Relaxed crystal structures

MnSeO3 (P21/c), relaxed in r2SCAN+U:
{"group": "P2_1/c", "cell": {"a": 5.27, "b": 8.354, "c": 13.798, "beta": 98.89}, "sites": [["Mn", "4e", 0.03, 0.2342, 0.2509], ["Mn", "4e", 0.4194, 0.0766, 0.6021], ["Se", "4e", 0.1329, 0.7176, 0.5034], ["Se", "4e", 0.4853, 0.5378, 0.3144], ["O", "4e", 0.0136, 0.2402, 0.8986], ["O", "4e", 0.1159, 0.2475, 0.091], ["O", "4e", 0.229, 0.0445, 0.7406], ["O", "4e", 0.3087, 0.6084, 0.0016], ["O", "4e", 0.3307, 0.0635, 0.2758], ["O", "4e", 0.3565, 0.7246, 0.322]]}

Ag4Mn3O8 (P4132), relaxed in r2SCAN+U:
{"group": "P4_132", "cell": {"a": 9.032}, "sites": [["Mn", "12d", 0.125, 0.9106, 0.1606], ["Ag", "4b", 0.875, 0.875, 0.875], ["Ag", "12d", 0.125, 0.1629, 0.4129], ["O", "8c", 0.1305, 0.1305, 0.1305], ["O", "24e", 0.1484, 0.9177, 0.9523]]}

Li2MnO3 (R-3m), relaxed in r2SCAN+U:
{"group": "R-3m", "cell": {"a": 14.162, "c": 6.984}, "sites": [["Mn", "18f", 0.4012, 0, 0], ["Li", "18f", 0.2125, 0, 0], ["Li", "18h", 0.8677, 0.1323, 0.3562], ["O", "18g", 0.2141, 0, 0.5], ["O", "18g", 0.3924, 0, 0.5], ["O", "18h", 0.1346, 0.8654, 0.1819]]}

Li16Mn6SeO23 (Cm), relaxed in r2SCAN+U:
{"group": "Cm", "cell": {"a": 9.43, "b": 14.182, "c": 6.949, "beta": 117.51}, "sites": [["Li", "2a", 0, 0, 0], ["Li", "2a", 0.1776, 0, 0.7754], ["Li", "2a", 0.3737, 0, 0.552], ["Li", "2a", 0.803, 0, 0.1987], ["Li", "4b", 0.0937, 0.3045, 0.3949], ["Li", "4b", 0.2763, 0.3012, 0.1709], ["Li", "4b", 0.2789, 0.1052, 0.167], ["Li", "4b", 0.3831, 0.3907, 0.5729], ["Li", "4b", 0.3905, 0.1984, 0.5739], ["Li", "4b", 0.4731, 0.1116, 0.9573], ["Mn", "4b", 0.0855, 0.1014, 0.3809], ["Mn", "4b", 0.1829, 0.2037, 0.7764], ["Mn", "4b", 0.4782, 0.3023, 0.9765], ["Se", "2a", 0.553, 0, 0.3271], ["O", "2a", 0.1752, 0, 0.292], ["O", "2a", 0.4021, 0, 0.0679], ["O", "2a", 0.9966, 0, 0.4745], ["O", "4b", 0.0028, 0.1981, 0.4927], ["O", "4b", 0.0784, 0.2883, 0.8794], ["O", "4b", 0.0791, 0.1089, 0.8739], ["O", "4b", 0.1641, 0.1961, 0.2619], ["O", "4b", 0.1771, 0.4139, 0.2952], ["O", "4b", 0.2691, 0.1072, 0.6636], ["O", "4b", 0.2917, 0.2973, 0.7042], ["O", "4b", 0.3704, 0.206, 0.0479], ["O", "4b", 0.4052, 0.3968, 0.1049], ["O", "4b", 0.4871, 0.0859, 0.4463]]}

Li17Mn7SeO25 (Cm), relaxed in r2SCAN+U:
{"group": "Cm", "cell": {"a": 9.475, "b": 14.327, "c": 7.009, "beta": 119.62}, "sites": [["Li", "2a", 0, 0, 0], ["Li", "2a", 0.204, 0, 0.8345], ["Li", "2a", 0.4086, 0, 0.6312], ["Li", "4b", 0.0957, 0.3032, 0.4127], ["Li", "4b", 0.1892, 0.4035, 0.8064], ["Li", "4b", 0.2975, 0.295, 0.2231], ["Li", "4b", 0.3021, 0.0975, 0.2193], ["Li", "4b", 0.3888, 0.3993, 0.6156], ["Li", "4b", 0.3988, 0.1983, 0.6082], ["Li", "4b", 0.4971, 0.0959, 0.0122], ["Mn", "2a", 0.7876, 0, 0.1973], ["Mn", "4b", 0.0997, 0.101, 0.4164], ["Mn", "4b", 0.1964, 0.1998, 0.8146], ["Mn", "4b", 0.4953, 0.2996, 0.0116], ["Se", "2a", 0.5919, 0, 0.4183], ["O", "2a", 0.1874, 0, 0.3338], ["O", "2a", 0.4167, 0, 0.1487], ["O", "2a", 0.6107, 0, 0.9319], ["O", "2a", 0.7751, 0, 0.6788], ["O", "2a", 0.9954, 0, 0.4847], ["O", "4b", 0.0068, 0.4095, 0.5031], ["O", "4b", 0.0123, 0.1947, 0.5241], ["O", "4b", 0.0957, 0.11, 0.9138], ["O", "4b", 0.0965, 0.2874, 0.9144], ["O", "4b", 0.1811, 0.1938, 0.3047], ["O", "4b", 0.1881, 0.4104, 0.3229], ["O", "4b", 0.2783, 0.1047, 0.7035], ["O", "4b", 0.3007, 0.2947, 0.7399], ["O", "4b", 0.392, 0.2052, 0.0879], ["O", "4b", 0.4113, 0.3961, 0.1278]]}

SrMnO3 (R-3m), relaxed in r2SCAN+U:
{"group": "R-3m", "cell": {"a": 14.556, "c": 6.789}, "sites": [["Mn", "18f", 0.4035, 0, 0], ["Sr", "18h", 0.8975, 0.1025, 0.2253], ["O", "18g", 0.2128, 0, 0.5], ["O", "18g", 0.3838, 0, 0.5], ["O", "18h", 0.1314, 0.8686, 0.1865]]}

PbMnO3 (R3), relaxed in r2SCAN+U:
{"group": "R3", "cell": {"a": 11.278, "c": 7.222}, "sites": [["Mn", "3a", 0, 0, 0], ["Mn", "9b", 0.0056, 0.2548, -0.0223], ["Pb", "9b", 0.757, 0.1359, 0.6929], ["Pb", "3a", 0, 0, 0.6103], ["O", "9b", 0.9274, 0.0871, 0.8361], ["O", "9b", 0.0747, 0.165, 0.1217], ["O", "9b", 0.9308, 0.3442, 0.8207], ["O", "9b", 0.1482, 0.3332, 0.8032]]}

Pb6Mn6O19 (R-3m), relaxed in r2SCAN+U:
{"group": "R-3m", "cell": {"a": 14.297, "c": 6.783}, "sites": [["Mn", "18f", 0.4032, 0, 0], ["Pb", "18h", 0.905, 0.095, 0.2122], ["O", "18g", 0.2111, 0, 0.5], ["O", "18g", 0.3902, 0, 0.5], ["O", "18h", 0.1342, 0.8658, 0.1907], ["O", "3a", 0, 0, 0]]}

Li17Mn7SeO25 (C2), relaxed in r2SCAN+U:
{"group": "C2", "cell": {"a": 9.529, "b": 14.28, "c": 7.049, "beta": 119.55}, "sites": [["Li", "2a", 0, 0, 0], ["Li", "4c", 0.0907, 0.1082, 0.4055], ["Li", "4c", 0.0938, 0.2877, 0.4105], ["Li", "4c", 0.1026, 0.6985, 0.4067], ["Li", "4c", 0.1838, 0.1974, 0.7713], ["Li", "4c", 0.1893, 0.0042, 0.7976], ["Li", "4c", 0.1989, 0.7928, 0.8012], ["Li", "4c", 0.203, 0.3956, 0.799], ["Li", "4c", 0.2075, 0.6007, 0.803], ["Mn", "2a", 0, 0.3939, 0], ["Mn", "2a", 0, 0.6012, 0], ["Mn", "2a", 0, 0.7989, 0], ["Mn", "4c", 0.0987, 0.8978, 0.3995], ["Mn", "4c", 0.1034, 0.4989, 0.4071], ["Se", "2a", 0, 0.1911, 0], ["O", "2b", 0, 0.1988, 0.5], ["O", "2b", 0, 0.4115, 0.5], ["O", "2b", 0, 0.5882, 0.5], ["O", "2b", 0, 0.8076, 0.5], ["O", "2b", 0, 0.9855, 0.5], ["O", "4c", 0.0826, 0.497, 0.8946], ["O", "4c", 0.0848, 0.8928, 0.8905], ["O", "4c", 0.0885, 0.2956, 0.9154], ["O", "4c", 0.0917, 0.1081, 0.9128], ["O", "4c", 0.0916, 0.6973, 0.9196], ["O", "4c", 0.1764, 0.1988, 0.2596], ["O", "4c", 0.1791, 0.5927, 0.2871], ["O", "4c", 0.1799, 0.8041, 0.2876], ["O", "4c", 0.2034, 0.4037, 0.3247], ["O", "4c", 0.2054, 0.9936, 0.3275]]}

Li17Mn7SeO25 (Cm), relaxed in r2SCAN+U:
{"group": "Cm", "cell": {"a": 9.601, "b": 14.413, "c": 7.003, "beta": 119.8}, "sites": [["Li", "2a", 0, 0, 0], ["Li", "2a", 0.1967, 0, 0.7992], ["Li", "2a", 0.3939, 0, 0.6164], ["Li", "4b", 0.0016, 0.3996, 0.0067], ["Li", "4b", 0.0938, 0.0988, 0.4064], ["Li", "4b", 0.094, 0.2951, 0.4047], ["Li", "4b", 0.2024, 0.3988, 0.8207], ["Li", "4b", 0.301, 0.301, 0.2124], ["Li", "4b", 0.4154, 0.4, 0.6227], ["Li", "4b", 0.4971, 0.3015, 0.0169], ["Mn", "2a", 0.8207, 0, 0.1929], ["Mn", "4b", 0.1971, 0.2007, 0.8115], ["Mn", "4b", 0.2946, 0.1003, 0.209], ["Mn", "4b", 0.3952, 0.2014, 0.6121], ["Se", "2a", 0.6416, 0, 0.4321], ["O", "2a", 0.2076, 0, 0.2939], ["O", "2a", 0.3749, 0, 0.1106], ["O", "2a", 0.6223, 0, 0.9523], ["O", "2a", 0.7999, 0, 0.6974], ["O", "2a", 0.9792, 0, 0.4773], ["O", "4b", 0.0006, 0.2048, 0.5365], ["O", "4b", 0.0923, 0.2949, 0.8875], ["O", "4b", 0.1142, 0.1066, 0.9204], ["O", "4b", 0.2025, 0.4094, 0.3221], ["O", "4b", 0.2125, 0.1955, 0.3204], ["O", "4b", 0.2953, 0.2883, 0.7132], ["O", "4b", 0.296, 0.1119, 0.7105], ["O", "4b", 0.38, 0.1942, 0.1013], ["O", "4b", 0.3957, 0.4067, 0.1128], ["O", "4b", 0.4743, 0.1089, 0.5017]]}
